Relaxed structures from a DFT study of an adlayer of SiH on Si-terminated Mo3Si(110)

They can include metastable forms and reference structures, such as a clean host or a free molecule. Learned potentials proposed many of the starting structures, and made any amorphous part.

A slab (H8Mo48Si32), relaxed in rev-vdW-DF2 with the first 32 atoms held:
88
Lattice="11.9807 0 0 -3.9936 11.2955 0 0 0 25" pbc="T T F"
Si 5.99 0 6
Si 9.984 1.412 6
Si 1.997 2.824 6
Si 5.99 4.236 6
Si -1.997 5.648 6
Si 1.997 7.06 6
Si 5.99 8.472 6
Si -1.997 9.884 6
Mo 0.499 0.706 6.865
Mo 3.494 0.706 6.865
Mo -0.499 3.53 6.865
Mo 8.486 3.53 6.865
Mo 4.493 6.354 6.865
Mo 7.488 6.354 6.865
Mo 0.499 9.178 6.865
Mo 3.494 9.178 6.865
Mo 7.987 0.706 7.729
Mo 5.99 2.118 7.729
Mo 3.994 3.53 7.729
Mo 1.997 4.942 7.729
Mo 0 6.354 7.729
Mo -1.997 7.766 7.729
Mo 7.987 9.178 7.729
Mo 5.99 10.589 7.729
Mo 1.498 2.118 8.594
Mo 10.483 2.118 8.594
Mo 6.489 4.942 8.594
Mo 9.485 4.942 8.594
Mo 2.496 7.766 8.594
Mo 5.491 7.766 8.594
Mo -1.498 10.589 8.594
Mo 1.498 10.589 8.594
Si 4.005 1.415 9.414
Si 7.969 2.811 9.416
Si 0.009 4.271 9.427
Si 3.994 5.65 9.433
Si 7.998 7.071 9.431
Si -0.002 8.454 9.428
Si 3.995 9.905 9.412
Si 7.988 11.281 9.412
Mo 9.446 0.642 10.312
Mo 5.426 3.469 10.327
Mo 2.537 3.586 10.299
Mo 6.562 0.778 10.361
Mo 1.447 6.287 10.431
Mo -1.45 6.427 10.374
Mo -2.523 9.084 10.37
Mo 6.536 9.265 10.351
Mo 3.981 7.798 11.042
Mo 1.998 0.712 11.105
Mo -0.001 2.122 11.114
Mo 9.968 3.517 11.106
Mo 7.977 4.946 11.127
Mo 1.997 9.196 11.096
Mo -0.006 10.591 11.112
Mo 5.994 6.387 11.159
Mo 4.411 1.96 12.112
Mo 7.615 10.772 12.106
Mo 7.633 2.307 12.173
Mo 0.334 4.69 12.175
Mo 3.568 5.094 12.156
Mo 8.401 7.603 12.186
Mo -0.368 7.89 12.234
Mo 4.336 10.46 12.181
Si 9.983 1.357 12.71
Si 2.057 2.81 12.703
Si 5.933 4.17 12.682
Si 6.047 8.579 12.742
Si 1.932 11.262 12.739
Si 9.948 5.59 12.753
Si -1.95 9.968 12.757
Si 2.093 7.157 12.857
Si 5.018 6.494 13.681
Si 3.808 8.613 13.871
Si 7.992 0.657 14.114
Si 5.896 2.085 14.109
Si 2.115 4.832 14.097
Si 0.116 6.292 14.119
Si -2.016 7.934 14.137
Si 7.973 9.387 14.11
H 5.954 6.182 14.828
H 3.453 8.997 15.295
H 8.266 0.652 15.588
H 5.824 2.427 15.567
H 2.176 4.533 15.564
H -0.104 6.271 15.597
H -1.962 7.741 15.618
H 7.643 9.326 15.572

A slab (H12Mo48Si36), relaxed in rev-vdW-DF2 with the first 32 atoms held:
96
Lattice="11.9807 0 0 -3.9936 11.2955 0 0 0 25" pbc="T T F"
Si 5.99 0 6
Si 9.984 1.412 6
Si 1.997 2.824 6
Si 5.99 4.236 6
Si -1.997 5.648 6
Si 1.997 7.06 6
Si 5.99 8.472 6
Si -1.997 9.884 6
Mo 0.499 0.706 6.865
Mo 3.494 0.706 6.865
Mo -0.499 3.53 6.865
Mo 8.486 3.53 6.865
Mo 4.493 6.354 6.865
Mo 7.488 6.354 6.865
Mo 0.499 9.178 6.865
Mo 3.494 9.178 6.865
Mo 7.987 0.706 7.729
Mo 5.99 2.118 7.729
Mo 3.994 3.53 7.729
Mo 1.997 4.942 7.729
Mo 0 6.354 7.729
Mo -1.997 7.766 7.729
Mo 7.987 9.178 7.729
Mo 5.99 10.589 7.729
Mo 1.498 2.118 8.594
Mo 10.483 2.118 8.594
Mo 6.489 4.942 8.594
Mo 9.485 4.942 8.594
Mo 2.496 7.766 8.594
Mo 5.491 7.766 8.594
Mo -1.498 10.589 8.594
Mo 1.498 10.589 8.594
Si 3.993 1.429 9.445
Si 7.968 2.801 9.408
Si 0.019 4.259 9.408
Si 3.995 5.631 9.445
Si 7.978 7.068 9.419
Si 0.006 8.447 9.439
Si 3.988 9.908 9.439
Si -3.984 11.286 9.418
Mo 9.459 0.658 10.329
Mo 5.454 3.486 10.338
Mo 2.533 3.573 10.337
Mo -1.472 6.402 10.329
Mo 6.533 0.762 10.412
Mo 1.454 6.297 10.411
Mo -2.529 9.094 10.357
Mo 6.523 9.261 10.358
Mo 3.973 7.78 11.029
Mo 0.021 10.575 11.028
Mo 0.004 2.108 11.087
Mo 9.984 3.53 11.063
Mo 7.982 4.952 11.088
Mo 1.997 9.178 11.15
Mo 2.016 0.68 11.183
Mo 5.97 6.378 11.183
Mo 7.667 2.319 12.129
Mo 0.32 4.741 12.128
Mo 8.382 7.578 12.147
Mo 7.593 10.779 12.147
Mo 4.429 1.962 12.229
Mo 3.558 5.096 12.228
Mo -0.416 7.897 12.249
Mo 4.41 10.46 12.249
Si 10.083 1.569 12.748
Si 1.904 2.751 12.735
Si 6.083 4.307 12.736
Si 9.884 5.491 12.748
Si 5.994 8.501 12.738
Si -2.003 9.853 12.738
Si 2.015 7.096 12.856
Si 1.975 11.255 12.861
Si 3.072 0.479 13.708
Si 4.907 6.584 13.71
Si 3.607 8.636 13.799
Si 0.375 9.721 13.806
Si 8.067 0.814 14.096
Si 6.111 2.341 14.093
Si 3.994 3.53 14.093
Si 1.874 4.714 14.093
Si -0.083 6.243 14.096
Si -2.122 7.477 14.115
Si 7.982 9.175 14.057
Si 6.115 10.876 14.115
H 2.224 0.864 14.906
H 5.759 6.2 14.906
H 3.3 9.092 15.216
H 0.666 9.266 15.226
H 7.987 9.175 15.547
H 7.973 0.751 15.587
H 6.12 2.266 15.583
H 3.996 3.533 15.587
H 1.864 4.79 15.583
H 0.015 6.303 15.586
H -2.136 7.68 15.597
H 6.131 10.682 15.597

A slab (H12Mo48Si36), relaxed in rev-vdW-DF2 with the first 32 atoms held:
96
Lattice="11.9807 0 0 -3.9936 11.2955 0 0 0 25" pbc="T T F"
Si 5.99 0 6
Si 9.984 1.412 6
Si 1.997 2.824 6
Si 5.99 4.236 6
Si -1.997 5.648 6
Si 1.997 7.06 6
Si 5.99 8.472 6
Si -1.997 9.884 6
Mo 0.499 0.706 6.865
Mo 3.494 0.706 6.865
Mo -0.499 3.53 6.865
Mo 8.486 3.53 6.865
Mo 4.493 6.354 6.865
Mo 7.488 6.354 6.865
Mo 0.499 9.178 6.865
Mo 3.494 9.178 6.865
Mo 7.987 0.706 7.729
Mo 5.99 2.118 7.729
Mo 3.994 3.53 7.729
Mo 1.997 4.942 7.729
Mo 0 6.354 7.729
Mo -1.997 7.766 7.729
Mo 7.987 9.178 7.729
Mo 5.99 10.589 7.729
Mo 1.498 2.118 8.594
Mo 10.483 2.118 8.594
Mo 6.489 4.942 8.594
Mo 9.485 4.942 8.594
Mo 2.496 7.766 8.594
Mo 5.491 7.766 8.594
Mo -1.498 10.589 8.594
Mo 1.498 10.589 8.594
Si 4.007 1.413 9.412
Si 0.015 4.253 9.427
Si 7.982 7.07 9.442
Si 0.004 8.479 9.43
Si 4.002 9.896 9.429
Si 7.978 11.292 9.43
Si 7.98 2.813 9.454
Si 3.995 5.632 9.454
Mo 6.545 0.743 10.347
Mo 5.463 3.474 10.327
Mo 2.539 3.605 10.333
Mo 1.431 6.301 10.345
Mo -1.472 6.393 10.273
Mo -2.564 9.13 10.329
Mo 9.452 0.632 10.362
Mo 6.498 9.262 10.35
Mo 2.018 0.754 11.104
Mo 0.024 2.129 11.079
Mo 10.016 3.504 11.078
Mo 3.975 7.755 11.061
Mo 2.033 9.158 11.127
Mo -0.009 10.591 11.141
Mo 8.017 4.943 11.192
Mo 6.018 6.388 11.165
Mo 4.427 1.993 12.097
Mo 3.579 5.103 12.148
Mo 8.414 7.691 12.149
Mo -0.541 7.945 12.082
Mo 0.362 4.769 12.166
Mo 4.329 10.461 12.227
Mo 7.671 10.742 12.187
Mo 7.628 2.298 12.258
Si 5.95 0.032 12.734
Si 9.962 1.424 12.732
Si 2.146 2.878 12.739
Si 5.906 4.131 12.674
Si -1.964 5.775 12.672
Si 1.746 6.945 12.745
Si 6.101 8.57 12.746
Si -1.953 10.016 12.732
Si 0.961 9.221 13.448
Si 5.439 6.332 13.642
Si 8.586 4.036 13.769
Si 5.808 2.041 14.142
Si -1.902 7.973 14.148
Si 7.896 0.635 14.161
Si 8.12 9.312 14.18
Si 4.402 8.977 14.323
Si 11.49 0.838 14.352
Si -1.151 4.441 14.449
Si 3.283 6.852 14.435
Si 0.613 2.914 14.492
H 7.816 4.746 14.857
H 6.261 6.193 14.889
H 1.213 9.474 14.905
H 8.187 0.681 15.629
H 5.795 2.479 15.577
H -1.617 7.547 15.557
H 7.607 9.259 15.587
H 10.908 0.431 15.681
H -1.047 5.293 15.685
H 5.009 9.274 15.673
H 1.275 3.319 15.787
H 2.963 6.32 15.804

A slab (H12Mo48Si36), relaxed in rev-vdW-DF2 with the first 32 atoms held:
96
Lattice="11.9807 0 0 -3.9936 11.2955 0 0 0 25" pbc="T T F"
Si 5.99 0 6
Si 9.984 1.412 6
Si 1.997 2.824 6
Si 5.99 4.236 6
Si -1.997 5.648 6
Si 1.997 7.06 6
Si 5.99 8.472 6
Si -1.997 9.884 6
Mo 0.499 0.706 6.865
Mo 3.494 0.706 6.865
Mo -0.499 3.53 6.865
Mo 8.486 3.53 6.865
Mo 4.493 6.354 6.865
Mo 7.488 6.354 6.865
Mo 0.499 9.178 6.865
Mo 3.494 9.178 6.865
Mo 7.987 0.706 7.729
Mo 5.99 2.118 7.729
Mo 3.994 3.53 7.729
Mo 1.997 4.942 7.729
Mo 0 6.354 7.729
Mo -1.997 7.766 7.729
Mo 7.987 9.178 7.729
Mo 5.99 10.589 7.729
Mo 1.498 2.118 8.594
Mo 10.483 2.118 8.594
Mo 6.489 4.942 8.594
Mo 9.485 4.942 8.594
Mo 2.496 7.766 8.594
Mo 5.491 7.766 8.594
Mo -1.498 10.589 8.594
Mo 1.498 10.589 8.594
Si 4.001 1.426 9.444
Si 7.967 2.793 9.416
Si -0.001 4.239 9.43
Si 4.009 5.637 9.425
Si 7.975 7.07 9.427
Si 0.007 8.454 9.445
Si 3.986 9.914 9.446
Si -3.989 11.283 9.423
Mo 5.465 3.481 10.327
Mo 2.503 3.581 10.287
Mo 1.471 6.306 10.323
Mo -1.463 6.408 10.319
Mo 9.457 0.665 10.368
Mo 6.52 0.761 10.426
Mo -2.53 9.082 10.356
Mo 6.533 9.258 10.38
Mo 3.992 7.778 11.017
Mo 0.018 10.561 11.03
Mo -0.002 2.083 11.136
Mo 9.966 3.526 11.053
Mo 7.976 4.955 11.089
Mo 2.011 0.665 11.151
Mo 5.987 6.386 11.177
Mo 1.997 9.156 11.211
Mo 0.324 4.828 12.124
Mo 3.598 5.056 12.102
Mo 4.401 1.97 12.218
Mo 7.603 2.325 12.178
Mo 8.44 7.575 12.209
Mo 4.368 10.435 12.227
Mo 7.595 10.757 12.174
Mo -0.408 7.889 12.251
Si 2.047 2.905 12.655
Si 6.068 4.339 12.73
Si 9.89 5.484 12.709
Si -2.011 9.833 12.724
Si 10.015 1.536 12.825
Si 1.965 6.937 12.754
Si 5.987 8.468 12.766
Si 1.893 11.25 12.892
Si -0.142 2.926 13.639
Si 3.02 0.498 13.668
Si 4.647 6.632 13.712
Si 3.387 8.664 13.704
Si 0.258 9.721 13.874
Si 7.937 0.753 14.095
Si 5.976 2.401 14.141
Si 3.943 3.728 14.102
Si 7.942 9.108 14.091
Si 6.035 10.723 14.098
Si 0.011 6.118 14.158
Si -1.994 7.364 14.205
H 2.197 0.871 14.879
H 5.452 6.26 14.948
H 0.154 2.369 15.002
H 2.762 9.104 15.015
H 0.357 9.321 15.335
H 3.539 3.627 15.543
H 7.929 0.703 15.586
H 6.037 2.208 15.623
H 0.529 6.163 15.569
H -2.077 7.831 15.627
H 8.029 9.169 15.578
H 6.031 10.633 15.59

A slab (H12Mo48Si36), relaxed in rev-vdW-DF2 with the first 32 atoms held:
96
Lattice="11.9807 0 0 -3.9936 11.2955 0 0 0 25" pbc="T T F"
Si 5.99 0 6
Si 9.984 1.412 6
Si 1.997 2.824 6
Si 5.99 4.236 6
Si -1.997 5.648 6
Si 1.997 7.06 6
Si 5.99 8.472 6
Si -1.997 9.884 6
Mo 0.499 0.706 6.865
Mo 3.494 0.706 6.865
Mo -0.499 3.53 6.865
Mo 8.486 3.53 6.865
Mo 4.493 6.354 6.865
Mo 7.488 6.354 6.865
Mo 0.499 9.178 6.865
Mo 3.494 9.178 6.865
Mo 7.987 0.706 7.729
Mo 5.99 2.118 7.729
Mo 3.994 3.53 7.729
Mo 1.997 4.942 7.729
Mo 0 6.354 7.729
Mo -1.997 7.766 7.729
Mo 7.987 9.178 7.729
Mo 5.99 10.589 7.729
Mo 1.498 2.118 8.594
Mo 10.483 2.118 8.594
Mo 6.489 4.942 8.594
Mo 9.485 4.942 8.594
Mo 2.496 7.766 8.594
Mo 5.491 7.766 8.594
Mo -1.498 10.589 8.594
Mo 1.498 10.589 8.594
Si 7.964 2.797 9.405
Si 0.008 4.253 9.419
Si 4.013 5.642 9.428
Si 7.979 7.071 9.437
Si 0.009 8.468 9.448
Si 3.98 9.912 9.444
Si -3.983 11.272 9.411
Si 3.996 1.425 9.458
Mo 9.436 0.649 10.339
Mo 5.446 3.484 10.332
Mo 2.542 3.577 10.29
Mo 1.454 6.305 10.341
Mo -1.467 6.418 10.306
Mo 6.524 0.78 10.437
Mo -2.538 9.076 10.373
Mo 6.541 9.269 10.387
Mo -0.03 2.09 11.047
Mo 3.997 7.791 11.021
Mo 0.022 10.579 11.049
Mo 9.98 3.508 11.058
Mo 7.986 4.953 11.097
Mo 2.019 0.684 11.167
Mo 5.995 6.393 11.161
Mo 2.006 9.17 11.213
Mo 0.371 4.82 12.101
Mo 3.593 5.054 12.136
Mo 7.661 2.349 12.162
Mo -0.409 7.854 12.22
Mo 7.623 10.798 12.168
Mo 4.327 2.094 12.335
Mo 8.467 7.555 12.28
Mo 4.388 10.475 12.284
Si 1.841 2.814 12.63
Si 6.032 4.277 12.699
Si 9.957 5.471 12.678
Si 2.002 6.96 12.737
Si -2.004 9.813 12.721
Si 10.052 1.523 12.755
Si 6.013 8.479 12.767
Si 5.909 0.032 12.871
Si 2.997 0.501 13.709
Si 4.781 6.56 13.71
Si 3.497 8.611 13.723
Si 0.292 9.73 13.76
Si 7.924 0.804 14.133
Si 5.961 2.288 14.15
Si 7.959 9.126 14.117
Si 6.083 10.746 14.12
Si 3.409 3.868 14.308
Si 0.164 6.198 14.347
Si -1.882 7.32 14.278
Si 1.048 3.932 14.594
H 2.089 0.795 14.886
H 5.651 6.25 14.913
H 2.956 9.022 15.078
H 0.583 9.293 15.181
H 0.099 3.002 15.308
H 1.033 6.916 15.366
H 8.068 0.8 15.621
H 6.034 2.494 15.627
H 4.206 3.868 15.582
H -1.99 8.019 15.606
H 8.117 9.227 15.597
H 6.093 10.759 15.613

A slab (H16Mo48Si40), relaxed in rev-vdW-DF2 with the first 32 atoms held:
104
Lattice="11.9807 0 0 -3.9936 11.2955 0 0 0 25" pbc="T T F"
Si 5.99 0 6
Si 9.984 1.412 6
Si 1.997 2.824 6
Si 5.99 4.236 6
Si -1.997 5.648 6
Si 1.997 7.06 6
Si 5.99 8.472 6
Si -1.997 9.884 6
Mo 0.499 0.706 6.865
Mo 3.494 0.706 6.865
Mo -0.499 3.53 6.865
Mo 8.486 3.53 6.865
Mo 4.493 6.354 6.865
Mo 7.488 6.354 6.865
Mo 0.499 9.178 6.865
Mo 3.494 9.178 6.865
Mo 7.987 0.706 7.729
Mo 5.99 2.118 7.729
Mo 3.994 3.53 7.729
Mo 1.997 4.942 7.729
Mo 0 6.354 7.729
Mo -1.997 7.766 7.729
Mo 7.987 9.178 7.729
Mo 5.99 10.589 7.729
Mo 1.498 2.118 8.594
Mo 10.483 2.118 8.594
Mo 6.489 4.942 8.594
Mo 9.485 4.942 8.594
Mo 2.496 7.766 8.594
Mo 5.491 7.766 8.594
Mo -1.498 10.589 8.594
Mo 1.498 10.589 8.594
Si 4.006 1.425 9.419
Si -0.01 4.242 9.433
Si 7.981 7.055 9.45
Si -0.009 8.453 9.429
Si 3.993 9.873 9.436
Si 7.964 11.288 9.439
Si 7.988 2.836 9.455
Si 3.993 5.638 9.453
Mo 9.416 0.63 10.333
Mo 6.539 0.779 10.304
Mo 5.466 3.445 10.327
Mo 2.545 3.583 10.33
Mo 1.399 6.274 10.316
Mo -1.463 6.439 10.334
Mo -2.563 9.127 10.326
Mo 6.503 9.254 10.359
Mo -0.015 10.592 11.043
Mo 1.996 0.733 11.063
Mo 0.016 2.119 11.079
Mo 10.007 3.496 11.101
Mo 3.939 7.733 11.117
Mo 1.984 9.141 11.091
Mo 8.02 4.94 11.204
Mo 6.01 6.375 11.174
Mo 0.366 4.78 12.179
Mo 3.545 5.068 12.158
Mo 8.429 7.772 12.195
Mo 4.334 10.493 12.224
Mo 4.427 1.912 12.281
Mo 7.592 2.204 12.343
Mo -0.407 8.048 12.32
Mo 7.613 10.734 12.257
Si 5.922 4.146 12.628
Si 1.906 11.166 12.611
Si 9.988 1.345 12.667
Si 2.1 2.827 12.722
Si -1.956 5.819 12.676
Si 1.847 6.972 12.661
Si -1.893 10.06 12.707
Si 6.005 8.535 12.752
Si 8.571 4.029 13.746
Si 5.294 6.359 13.675
Si -2.009 7.793 14.232
Si 7.728 0.517 14.338
Si 5.954 2.256 14.306
Si 8.024 9.235 14.302
Si -1.176 4.44 14.438
Si 0.544 2.896 14.492
Si 3.087 5.781 14.511
Si 0.643 8.828 14.543
Si 4.496 9.243 14.46
Si -0.189 0.636 14.56
Si 3.612 1.225 14.605
H 7.816 4.793 14.806
H 6.199 6.072 14.838
Si -2.141 10.814 15.079
Si 1.424 11.091 15.194
Si 2.71 7.966 15.298
H 6 3.11 15.542
H 8.497 0.837 15.592
H -2.028 7.238 15.622
H 7.283 8.904 15.565
H 10.845 0.493 15.722
H 2.903 4.825 15.66
H -1.023 5.247 15.698
H 5.308 9.653 15.655
H 3.356 2.164 15.76
H 1.174 3.35 15.786
H -0.114 8.667 15.855
H -1.713 10.437 16.48
H 1.784 10.809 16.637
H 2.832 7.99 16.799

A slab (H16Mo48Si40), relaxed in rev-vdW-DF2 with the first 32 atoms held:
104
Lattice="11.9807 0 0 -3.9936 11.2955 0 0 0 25" pbc="T T F"
Si 5.99 0 6
Si 9.984 1.412 6
Si 1.997 2.824 6
Si 5.99 4.236 6
Si -1.997 5.648 6
Si 1.997 7.06 6
Si 5.99 8.472 6
Si -1.997 9.884 6
Mo 0.499 0.706 6.865
Mo 3.494 0.706 6.865
Mo -0.499 3.53 6.865
Mo 8.486 3.53 6.865
Mo 4.493 6.354 6.865
Mo 7.488 6.354 6.865
Mo 0.499 9.178 6.865
Mo 3.494 9.178 6.865
Mo 7.987 0.706 7.729
Mo 5.99 2.118 7.729
Mo 3.994 3.53 7.729
Mo 1.997 4.942 7.729
Mo 0 6.354 7.729
Mo -1.997 7.766 7.729
Mo 7.987 9.178 7.729
Mo 5.99 10.589 7.729
Mo 1.498 2.118 8.594
Mo 10.483 2.118 8.594
Mo 6.489 4.942 8.594
Mo 9.485 4.942 8.594
Mo 2.496 7.766 8.594
Mo 5.491 7.766 8.594
Mo -1.498 10.589 8.594
Mo 1.498 10.589 8.594
Si 7.984 2.83 9.424
Si 0.021 4.261 9.449
Si 8.014 7.087 9.437
Si -0.023 8.45 9.434
Si 3.992 9.839 9.438
Si 3.953 1.391 9.464
Si 3.965 5.668 9.465
Si -3.959 11.283 9.462
Mo 9.421 0.671 10.254
Mo 6.551 0.804 10.327
Mo 5.45 3.455 10.279
Mo -1.462 6.4 10.337
Mo 6.521 9.2 10.334
Mo 2.524 3.555 10.374
Mo 1.485 6.284 10.403
Mo -2.544 9.148 10.382
Mo 8.006 4.949 11.05
Mo 6.003 6.349 11.031
Mo 1.973 9.156 11.011
Mo -0.023 2.118 11.052
Mo 9.983 3.531 11.074
Mo 0.014 10.574 11.066
Mo 1.991 0.719 11.404
Mo 3.989 7.739 11.383
Mo 4.397 10.475 12.074
Mo 4.492 1.929 12.215
Mo -0.421 7.881 12.247
Mo 7.536 10.791 12.199
Mo 0.34 4.719 12.321
Mo 3.687 5.036 12.257
Mo 8.316 7.58 12.316
Mo 7.584 2.299 12.352
Si 9.928 1.354 12.608
Si 6.016 4.287 12.569
Si 2.045 11.204 12.625
Si 9.878 5.532 12.725
Si 1.989 2.827 12.847
Si 5.975 8.474 12.799
Si -2.002 9.824 12.818
Si 1.932 7.153 12.863
Si 3.511 0.18 13.765
Si 0.556 1.078 13.833
Si 4.796 6.593 13.843
Si 3.039 9.206 13.778
Si 0.624 9.364 14.043
Si 2.099 5.153 14.142
Si 7.939 9.335 14.136
Si 5.743 10.492 14.085
Si 6.039 1.732 14.183
Si 3.905 3.352 14.156
Si -0.196 6.216 14.185
Si -2.079 7.592 14.181
Si -0.373 3.216 14.284
Si 7.129 6.445 14.282
Si 9.308 2.682 14.516
Si 7.495 4.112 14.472
H 1.008 0.459 15.139
H 3.178 0.765 15.124
H 4.054 6.928 15.122
H 3.581 9.131 15.191
H 0.405 8.952 15.499
H 5.719 10.84 15.538
H 5.899 1.223 15.586
H 4.063 3.4 15.64
H 2.132 5.037 15.626
H -2.103 7.91 15.641
H 8.051 9.377 15.62
H 9.009 1.827 15.722
H 0.071 3.587 15.693
H 6.693 3.587 15.659
H 0.075 6.287 15.654
H 7.337 6.965 15.699

A slab (H16Mo48Si40), relaxed in rev-vdW-DF2 with the first 32 atoms held:
104
Lattice="11.9807 0 0 -3.9936 11.2955 0 0 0 25" pbc="T T F"
Si 5.99 0 6
Si 9.984 1.412 6
Si 1.997 2.824 6
Si 5.99 4.236 6
Si -1.997 5.648 6
Si 1.997 7.06 6
Si 5.99 8.472 6
Si -1.997 9.884 6
Mo 0.499 0.706 6.865
Mo 3.494 0.706 6.865
Mo -0.499 3.53 6.865
Mo 8.486 3.53 6.865
Mo 4.493 6.354 6.865
Mo 7.488 6.354 6.865
Mo 0.499 9.178 6.865
Mo 3.494 9.178 6.865
Mo 7.987 0.706 7.729
Mo 5.99 2.118 7.729
Mo 3.994 3.53 7.729
Mo 1.997 4.942 7.729
Mo 0 6.354 7.729
Mo -1.997 7.766 7.729
Mo 7.987 9.178 7.729
Mo 5.99 10.589 7.729
Mo 1.498 2.118 8.594
Mo 10.483 2.118 8.594
Mo 6.489 4.942 8.594
Mo 9.485 4.942 8.594
Mo 2.496 7.766 8.594
Mo 5.491 7.766 8.594
Mo -1.498 10.589 8.594
Mo 1.498 10.589 8.594
Si 11.961 0.006 9.427
Si 4.018 1.435 9.418
Si -0.008 4.223 9.433
Si 7.978 7.061 9.441
Si 0.003 8.467 9.419
Si 3.978 9.877 9.447
Si 7.977 2.813 9.482
Si 4.001 5.647 9.458
Mo 9.44 0.655 10.339
Mo 5.468 3.474 10.34
Mo 2.523 3.601 10.301
Mo 1.397 6.248 10.286
Mo -1.444 6.385 10.293
Mo -2.569 9.123 10.297
Mo 6.505 9.269 10.328
Mo 6.546 0.757 10.391
Mo -0.034 10.618 11.041
Mo 1.984 0.74 11.052
Mo 0.017 2.14 11.108
Mo 10.024 3.508 11.102
Mo 3.944 7.744 11.108
Mo 1.959 9.169 11.147
Mo 8.024 4.962 11.203
Mo 6.026 6.391 11.164
Mo -0.512 7.97 12.141
Mo 4.443 1.9 12.219
Mo 3.552 5.085 12.18
Mo 8.434 7.753 12.176
Mo 4.371 10.497 12.197
Mo 7.623 10.716 12.247
Mo 7.643 2.324 12.379
Mo 0.495 4.787 12.476
Si 1.846 7.036 12.557
Si 10.054 1.306 12.733
Si 2.124 2.829 12.683
Si 5.843 4.161 12.686
Si -1.917 5.805 12.703
Si 6.048 8.527 12.687
Si -1.922 10.042 12.654
Si 1.911 11.179 12.749
Si 4.968 6.489 13.645
Si 8.172 4.556 13.67
Si 0.831 9.18 13.82
Si 7.719 0.384 14.229
Si 5.883 1.977 14.207
Si -1.923 7.915 14.195
Si 2.331 5.505 14.341
Si 4.394 8.971 14.329
Si 7.975 9.162 14.271
Si 3.137 1.503 14.403
Si 9.375 2.697 14.484
Si 0.634 2.751 14.503
Si -1.079 4.514 14.489
Si 11.795 0.514 14.567
H 0.171 10.242 14.713
H 7.665 5.218 14.914
H 5.779 6.211 14.881
Si 2.403 7.916 15.018
Si -2.052 10.76 15.001
H 5.879 2.509 15.61
H -1.745 7.403 15.597
H 7.252 8.862 15.551
H 5.153 9.293 15.589
H 8 0.311 15.7
H 10.857 0.327 15.733
H 3.433 2.185 15.718
H 2.462 4.888 15.709
H -1.057 5.154 15.846
H 8.94 2.415 15.895
H 1.072 3.189 15.88
H -1.51 10.381 16.36
H 2.297 7.973 16.523

A slab (H16Mo48Si40), relaxed in rev-vdW-DF2 with the first 32 atoms held:
104
Lattice="11.9807 0 0 -3.9936 11.2955 0 0 0 25" pbc="T T F"
Si 5.99 0 6
Si 9.984 1.412 6
Si 1.997 2.824 6
Si 5.99 4.236 6
Si -1.997 5.648 6
Si 1.997 7.06 6
Si 5.99 8.472 6
Si -1.997 9.884 6
Mo 0.499 0.706 6.865
Mo 3.494 0.706 6.865
Mo -0.499 3.53 6.865
Mo 8.486 3.53 6.865
Mo 4.493 6.354 6.865
Mo 7.488 6.354 6.865
Mo 0.499 9.178 6.865
Mo 3.494 9.178 6.865
Mo 7.987 0.706 7.729
Mo 5.99 2.118 7.729
Mo 3.994 3.53 7.729
Mo 1.997 4.942 7.729
Mo 0 6.354 7.729
Mo -1.997 7.766 7.729
Mo 7.987 9.178 7.729
Mo 5.99 10.589 7.729
Mo 1.498 2.118 8.594
Mo 10.483 2.118 8.594
Mo 6.489 4.942 8.594
Mo 9.485 4.942 8.594
Mo 2.496 7.766 8.594
Mo 5.491 7.766 8.594
Mo -1.498 10.589 8.594
Mo 1.498 10.589 8.594
Si 11.966 0 9.432
Si 3.994 1.43 9.434
Si 0 4.237 9.425
Si 3.996 5.636 9.448
Si 7.993 7.047 9.45
Si -0.009 8.444 9.399
Si 3.997 9.894 9.42
Si 7.977 2.823 9.464
Mo 9.42 0.641 10.332
Mo 5.44 3.454 10.324
Mo 1.416 6.25 10.345
Mo -2.554 9.108 10.318
Mo 6.527 9.264 10.334
Mo 6.512 0.762 10.353
Mo 2.512 3.61 10.358
Mo -1.409 6.405 10.379
Mo 3.993 7.775 11.037
Mo 1.97 9.171 11.031
Mo -0.033 10.586 11.044
Mo 1.989 0.737 11.073
Mo 0.011 2.127 11.089
Mo 10.03 3.503 11.092
Mo 8.026 4.939 11.202
Mo 6.029 6.381 11.154
Mo 3.563 5.116 12.227
Mo 8.441 7.747 12.209
Mo 4.308 10.474 12.205
Mo 4.409 1.913 12.286
Mo 7.59 2.224 12.314
Mo -0.399 7.952 12.275
Mo 7.604 10.746 12.258
Si 5.899 4.166 12.618
Mo 0.5 4.909 12.587
Si 2.062 7.22 12.59
Si 9.975 1.353 12.673
Si 2.079 2.787 12.747
Si -1.99 5.766 12.711
Si 6.023 8.522 12.691
Si -1.896 10.037 12.677
Si 1.816 11.006 12.752
Si 8.44 4.08 13.725
Si 5.096 6.465 13.669
Si 7.898 0.594 14.241
Si -2.01 7.991 14.238
Si 5.975 2.176 14.325
Si 4.341 9.016 14.315
Si 7.889 9.194 14.271
Si 0.5 6.788 14.367
Si 0.467 2.8 14.546
Si -1.316 4.298 14.496
Si 2.674 5.205 14.499
Si -0.163 0.511 14.578
Si 3.581 1.141 14.613
H 7.713 4.842 14.807
H 5.955 6.151 14.862
Si -2.101 10.669 15.063
Si 1.506 11.159 15.088
Si 2.782 7.448 15.161
H 6.028 3.091 15.515
H 7.169 8.866 15.546
H 8.588 0.808 15.558
H 2.854 4.239 15.634
H -1.998 7.423 15.628
H 5.024 9.354 15.62
H 10.886 0.361 15.751
H 3.317 2.04 15.799
H -1.316 5.005 15.825
H 0.122 6.857 15.817
H 0.98 3.172 15.913
H 1.973 10.407 16.311
H -1.562 10.212 16.405
H 2.466 7.895 16.567
